Relaxed crystal structures

ScPtSn (P-62c), relaxed in PBE:
{"group": "P-62c", "cell": {"a": 7.471, "c": 7.378}, "sites": [["Sc", "6h", 0.0181, 0.4038, 0.25], ["Pt", "2b", 0, 0, 0.25], ["Pt", "4f", "1/3", "2/3", 0.5378], ["Sn", "6g", 0.7261, 0, 0]]}

YPtSn (P-62m), relaxed in PBE:
{"group": "P-62m", "cell": {"a": 7.531, "c": 4.03}, "sites": [["Y", "3g", 0.5948, 0, 0.5], ["Pt", "1b", 0, 0, 0.5], ["Pt", "2c", "1/3", "2/3", 0], ["Sn", "3f", 0.259, 0, 0]]}

LaPtSn (Pnma), relaxed in PBE:
{"group": "Pnma", "cell": {"a": 7.626, "b": 4.717, "c": 8.158}, "sites": [["La", "4c", 0.0156, 0.25, 0.6947], ["Pt", "4c", 0.2892, 0.25, 0.4088], ["Sn", "4c", 0.1741, 0.25, 0.083]]}

LaPtSn (P-62m), relaxed in PBE:
{"group": "P-62m", "cell": {"a": 7.725, "c": 4.218}, "sites": [["La", "3g", 0.5866, 0, 0.5], ["Pt", "1b", 0, 0, 0.5], ["Pt", "2c", "1/3", "2/3", 0], ["Sn", "3f", 0.2492, 0, 0]]}

LuPtSn (P-62m), relaxed in PBE:
{"group": "P-62m", "cell": {"a": 7.472, "c": 3.959}, "sites": [["Lu", "3g", 0.597, 0, 0.5], ["Pt", "1b", 0, 0, 0.5], ["Pt", "2c", "1/3", "2/3", 0], ["Sn", "3f", 0.2615, 0, 0]]}

ErPtSn (P-62m), relaxed in PBE:
{"group": "P-62m", "cell": {"a": 7.497, "c": 3.995}, "sites": [["Er", "3g", 0.5953, 0, 0.5], ["Pt", "1b", 0, 0, 0.5], ["Pt", "2c", "1/3", "2/3", 0], ["Sn", "3f", 0.26, 0, 0]]}

Y2Pt2Sn (P4/mbm), relaxed in PBE:
{"group": "P4/mbm", "cell": {"a": 7.79, "c": 3.674}, "sites": [["Y", "4g", 0.1703, 0.6703, 0], ["Pt", "4h", 0.3709, 0.8709, 0.5], ["Sn", "2b", 0, 0, 0.5]]}

SmPtSn (P-62m), relaxed in PBE:
{"group": "P-62m", "cell": {"a": 7.598, "c": 4.102}, "sites": [["Sm", "3g", 0.5921, 0, 0.5], ["Pt", "1b", 0, 0, 0.5], ["Pt", "2c", "1/3", "2/3", 0], ["Sn", "3f", 0.2556, 0, 0]]}

GdPtSn (P-62m), relaxed in PBE:
{"group": "P-62m", "cell": {"a": 7.561, "c": 4.077}, "sites": [["Gd", "3g", 0.5921, 0, 0.5], ["Pt", "1b", 0, 0, 0.5], ["Pt", "2c", "1/3", "2/3", 0], ["Sn", "3f", 0.2569, 0, 0]]}

LaPt2Sn2 (P4/nmm), relaxed in PBE:
{"group": "P4/nmm", "origin": 2, "cell": {"a": 4.671, "c": 10.65}, "sites": [["La", "2c", 0.25, 0.25, 0.7584], ["Pt", "2a", 0.75, 0.25, 0], ["Sn", "2c", 0.25, 0.25, 0.1266], ["Pt", "2c", 0.25, 0.25, 0.3728], ["Sn", "2b", 0.75, 0.25, 0.5]]}

TbPtSn (P-62m), relaxed in PBE:
{"group": "P-62m", "cell": {"a": 7.54, "c": 4.044}, "sites": [["Tb", "3g", 0.5938, 0, 0.5], ["Pt", "1b", 0, 0, 0.5], ["Pt", "2c", "1/3", "2/3", 0], ["Sn", "3f", 0.2581, 0, 0]]}
